Relaxed structures: Pn-3m SiC2N4(100) on R3m InSe(0001)

3 cells of SiC2N4(100) on 10 of InSe(0001), with [010] along [10-10]; the film is strained by +4.9% and +1.0% in the plane and −4.8% along its normal. The learned potential PET-MAD placed the film on the substrate, for up to three pairs of terminations. DFT then relaxed up to 6 Å on each side of the interface, with the rest of the substrate held and the rest of the film rigid, and the same atoms of each slab alone.

The interface (36 C, 60 In, 72 N, 60 Se and 18 Si atoms), relaxed in r2SCAN+rVV10:
246
Lattice="0 6.9663 0 -20.11 0 0 0 0 56" pbc="T T F"
Se -20.105 0.006 7.038
Se -16.083 0.006 7.038
Se -12.061 0.006 7.038
Se -8.039 0.006 7.038
Se -4.017 0.006 7.038
Se -18.094 3.489 7.038
Se -14.072 3.489 7.038
Se -10.05 3.489 7.038
Se -6.028 3.489 7.038
Se -2.006 3.489 7.038
In -20.105 2.328 8.311
In -16.083 2.328 8.311
In -12.061 2.328 8.311
In -8.039 2.328 8.311
In -4.017 2.328 8.311
In -18.094 5.812 8.311
In -14.072 5.812 8.311
In -10.05 5.812 8.311
In -6.028 5.812 8.311
In -2.006 5.812 8.311
In -16.088 2.322 11.106
In -12.066 2.322 11.106
In -8.044 2.322 11.106
In -4.022 2.322 11.106
In 0 2.322 11.106
In -18.099 5.805 11.106
In -14.077 5.805 11.106
In -10.055 5.805 11.106
In -6.033 5.805 11.106
In -2.011 5.805 11.106
Se -16.088 0 12.377
Se -12.066 0 12.377
Se -8.044 0 12.377
Se -4.022 0 12.377
Se 0 0 12.377
Se -18.099 3.483 12.377
Se -14.077 3.483 12.377
Se -10.055 3.483 12.377
Se -6.033 3.483 12.377
Se -2.011 3.483 12.377
Se -16.088 2.322 15.481
Se -12.066 2.322 15.481
Se -8.044 2.322 15.481
Se -4.022 2.322 15.481
Se 0 2.322 15.481
Se -18.099 5.805 15.481
Se -14.077 5.805 15.481
Se -10.055 5.805 15.481
Se -6.033 5.805 15.481
Se -2.011 5.805 15.481
In -18.099 1.161 16.751
In -14.077 1.161 16.751
In -10.055 1.161 16.751
In -6.033 1.161 16.751
In -2.011 1.161 16.751
In -16.088 4.644 16.751
In -12.066 4.644 16.751
In -8.044 4.644 16.751
In -4.022 4.644 16.751
In 0 4.644 16.751
In -18.099 1.161 19.539
In -14.077 1.161 19.539
In -10.055 1.161 19.539
In -6.033 1.161 19.539
In -2.011 1.161 19.539
In -16.088 4.644 19.539
In -12.066 4.644 19.539
In -8.044 4.644 19.539
In -4.022 4.644 19.539
In 0 4.644 19.539
Se -16.088 2.322 20.809
Se -12.066 2.322 20.809
Se -8.044 2.322 20.809
Se -4.022 2.322 20.809
Se 0 2.322 20.809
Se -18.099 5.805 20.809
Se -14.077 5.805 20.809
Se -10.055 5.805 20.809
Se -6.033 5.805 20.809
Se -2.011 5.805 20.809
Se -18.099 1.161 23.913
Se -14.077 1.161 23.913
Se -10.055 1.161 23.913
Se -6.033 1.161 23.913
Se -2.011 1.161 23.913
Se -16.088 4.644 23.913
Se -12.066 4.644 23.913
Se -8.044 4.644 23.913
Se -4.022 4.644 23.913
Se 0 4.644 23.913
In -10.057 3.488 25.147
In -20.104 0.009 25.186
In -16.098 0.009 25.202
In -8.046 0.007 25.207
In -4.031 0 25.197
In -18.096 3.468 25.162
In -14.072 3.491 25.2
In -6.032 3.465 25.16
In -2.017 3.493 25.168
In -12.065 6.962 25.193
In -10.095 3.515 27.878
In -5.996 3.503 27.933
In -2.055 3.511 27.93
In -18.126 3.552 27.934
In -12.089 0.005 27.983
In -0.084 0.006 27.988
In -14.074 3.574 27.989
In -8.146 6.907 28.033
In -3.978 6.885 28.018
In -16.097 6.957 28.049
Se -14.101 1.237 29.204
Se -2.053 1.239 29.222
Se -10.107 1.258 29.192
Se -8.028 4.539 29.164
Se -0.028 4.635 29.179
Se -12.023 4.656 29.227
Se -6.03 1.108 29.293
Se -16.162 4.632 29.263
Se -4.05 4.593 29.287
Se -18.224 1.219 29.36
N -14.083 5.459 31.166
N -2.085 5.918 31.197
N -9.627 6.152 31.173
C -1.038 6.337 31.537
C -8.532 6.393 31.541
Si -6.211 0.762 31.811
Si -19.061 1.079 31.812
C -13.867 6.408 31.819
N -19.981 6.703 31.891
N -7.338 6.554 31.959
N -19.713 2.6 32.148
N -6.577 2.357 32.258
N -4.705 0.321 32.41
N -13.7 0.52 32.491
N -17.59 0.827 32.628
C -7.479 3.029 32.718
C -0.562 3.111 32.71
Si -12.451 1.453 32.868
N -12.751 3.082 33.018
C -4.117 6.41 33.021
C -13.934 3.431 33.09
N -8.353 3.738 33.144
N -1.496 3.641 33.242
N -15.077 3.759 33.191
C -17.259 6.757 33.184
N -10.953 0.978 33.378
C -10.603 6.786 33.619
N -3.538 5.6 33.692
N -16.948 5.761 33.781
N -10.278 5.691 33.935
Si -2.402 4.542 34.367
Si -15.888 4.617 34.419
Si -9.114 4.55 34.41
N -14.67 5.469 35.237
N -7.966 5.469 35.237
N -1.263 5.469 35.237
N -16.723 3.412 35.255
N -10.02 3.412 35.255
N -3.317 3.412 35.255
C -17.377 2.69 35.958
C -10.674 2.69 35.958
C -3.971 2.69 35.958
C -14.025 6.178 35.965
C -7.322 6.178 35.965
C -0.619 6.178 35.965
N -18.035 1.971 36.663
N -11.331 1.971 36.663
N -4.628 1.971 36.663
N -20.08 6.884 36.691
N -13.377 6.884 36.691
N -6.673 6.884 36.691
Si -19.052 0.951 37.558
Si -12.349 0.951 37.558
Si -5.646 0.951 37.558
N -20.026 1.933 38.511
N -13.323 1.933 38.511
N -6.619 1.933 38.511
N -18.069 6.946 38.513
N -11.366 6.946 38.513
N -4.662 6.946 38.513
C -14.023 2.693 39.126
C -7.32 2.693 39.126
C -0.617 2.693 39.126
C -17.377 6.177 39.126
C -10.673 6.177 39.126
C -3.97 6.177 39.126
N -14.724 3.454 39.74
N -8.021 3.454 39.74
N -1.318 3.454 39.74
N -16.681 5.407 39.736
N -9.978 5.407 39.736
N -3.274 5.407 39.736
Si -15.7 4.435 40.69
Si -8.996 4.435 40.69
Si -2.293 4.435 40.69
N -16.723 3.412 41.575
N -10.02 3.412 41.575
N -3.317 3.412 41.575
N -14.67 5.469 41.557
N -7.966 5.469 41.557
N -1.263 5.469 41.557
C -17.377 2.69 42.279
C -10.674 2.69 42.279
C -3.971 2.69 42.279
C -14.025 6.178 42.285
C -7.322 6.178 42.285
C -0.619 6.178 42.285
N -18.035 1.971 42.983
N -11.331 1.971 42.983
N -4.628 1.971 42.983
N -20.08 6.884 43.011
N -13.377 6.884 43.011
N -6.673 6.884 43.011
Si -19.031 0.921 43.84
Si -12.328 0.921 43.84
Si -5.625 0.921 43.84
N -18.014 6.89 44.759
N -11.311 6.89 44.759
N -4.607 6.89 44.759
N -19.989 1.904 44.857
N -13.285 1.904 44.857
N -6.582 1.904 44.857
C -14.259 2.576 44.971
C -7.556 2.576 44.971
C -0.853 2.576 44.971
N -15.207 3.356 45.041
N -8.504 3.356 45.041
N -1.801 3.356 45.041
C -17.76 5.814 45.201
C -11.057 5.814 45.201
C -4.353 5.814 45.201
N -17.507 4.734 45.695
N -10.804 4.734 45.695
N -4.101 4.734 45.695
Si -16.642 3.345 45.898
Si -9.939 3.345 45.898
Si -3.235 3.345 45.898
N -17.009 2.129 46.85
N -10.306 2.129 46.85
N -3.603 2.129 46.85
C -17.89 1.942 47.794
C -11.186 1.942 47.794
C -4.483 1.942 47.794
N -18.605 1.705 48.69
N -11.902 1.705 48.69
N -5.198 1.705 48.69

The strained slab of Pn-3m SiC2N4(100) alone (36 C, 72 N and 18 Si atoms), relaxed in r2SCAN+rVV10:
126
Lattice="0 6.9663 0 -20.11 0 0 0 0 32" pbc="T T F"
N -13.96 4.765 6.648
C -13.944 5.858 7.062
N -6.557 0.562 7.202
C -7.821 0.328 7.41
N -14.027 0.105 7.525
N -8.96 0.098 7.582
N -3.99 1.355 7.899
C -2.905 0.908 8.006
N -1.76 0.393 8.091
Si -5.723 1.365 8.343
Si -13.054 1.003 8.42
Si -0.373 0.802 8.836
N -6.165 2.964 8.761
N -13.57 2.521 8.855
C -14.457 3.299 9.083
N -19.281 6.701 9.089
N -11.678 0.628 9.246
C -7.228 3.393 9.169
N -0.133 2.369 9.341
C -1.012 3.242 9.398
N -15.332 4.088 9.362
N -1.825 4.11 9.455
C -10.972 6.636 9.533
N -8.28 3.838 9.556
C -18.242 6.312 9.624
N -5.618 0.544 9.904
N -10.333 5.718 9.932
N -17.25 5.909 10.134
C -4.736 6.713 10.095
N -3.799 5.959 10.232
Si -9.207 4.696 10.652
Si -16.025 4.81 10.698
Si -2.697 4.861 10.754
N -14.832 5.675 11.537
N -8.129 5.675 11.537
N -1.426 5.675 11.537
N -16.886 3.618 11.555
N -10.183 3.618 11.555
N -3.479 3.618 11.555
C -17.54 2.896 12.258
C -10.837 2.896 12.258
C -4.133 2.896 12.258
C -14.188 6.384 12.265
C -7.485 6.384 12.265
C -0.781 6.384 12.265
N -13.539 0.123 12.991
N -6.836 0.123 12.991
N -0.132 0.123 12.991
N -18.197 2.176 12.963
N -11.494 2.176 12.963
N -4.791 2.176 12.963
Si -19.215 1.156 13.858
Si -12.512 1.156 13.858
Si -5.808 1.156 13.858
N -18.232 0.186 14.813
N -11.528 0.186 14.813
N -4.825 0.186 14.813
N -13.485 2.139 14.811
N -6.782 2.139 14.811
N -0.079 2.139 14.811
C -14.186 2.899 15.426
C -7.483 2.899 15.426
C -0.779 2.899 15.426
C -17.539 6.383 15.426
C -10.836 6.383 15.426
C -4.132 6.383 15.426
N -14.887 3.659 16.04
N -8.184 3.659 16.04
N -1.48 3.659 16.04
N -16.843 5.613 16.036
N -10.14 5.613 16.036
N -3.437 5.613 16.036
Si -15.862 4.641 16.99
Si -9.159 4.641 16.99
Si -2.456 4.641 16.99
N -16.886 3.618 17.875
N -10.183 3.618 17.875
N -3.479 3.618 17.875
N -14.832 5.675 17.857
N -8.129 5.675 17.857
N -1.426 5.675 17.857
C -17.54 2.896 18.579
C -10.837 2.896 18.579
C -4.133 2.896 18.579
C -14.188 6.384 18.585
C -7.485 6.384 18.585
C -0.781 6.384 18.585
N -13.539 0.123 19.311
N -6.836 0.123 19.311
N -0.132 0.123 19.311
N -18.197 2.176 19.283
N -11.494 2.176 19.283
N -4.791 2.176 19.283
Si -19.194 1.127 20.14
Si -12.491 1.127 20.14
Si -5.787 1.127 20.14
N -18.177 0.13 21.059
N -11.473 0.13 21.059
N -4.77 0.13 21.059
N -13.448 2.11 21.157
N -6.745 2.11 21.157
N -0.041 2.11 21.157
C -14.422 2.782 21.271
C -7.719 2.782 21.271
C -1.015 2.782 21.271
N -15.37 3.562 21.34
N -8.666 3.562 21.34
N -1.963 3.562 21.34
C -17.923 6.02 21.501
C -11.219 6.02 21.501
C -4.516 6.02 21.501
N -17.67 4.939 21.995
N -10.967 4.939 21.995
N -4.263 4.939 21.995
Si -16.805 3.551 22.198
Si -10.101 3.551 22.198
Si -3.398 3.551 22.198
N -17.172 2.335 23.15
N -10.469 2.335 23.15
N -3.765 2.335 23.15
C -18.052 2.148 24.094
C -11.349 2.148 24.094
C -4.646 2.148 24.094
N -18.768 1.91 24.99
N -12.064 1.91 24.99
N -5.361 1.91 24.99
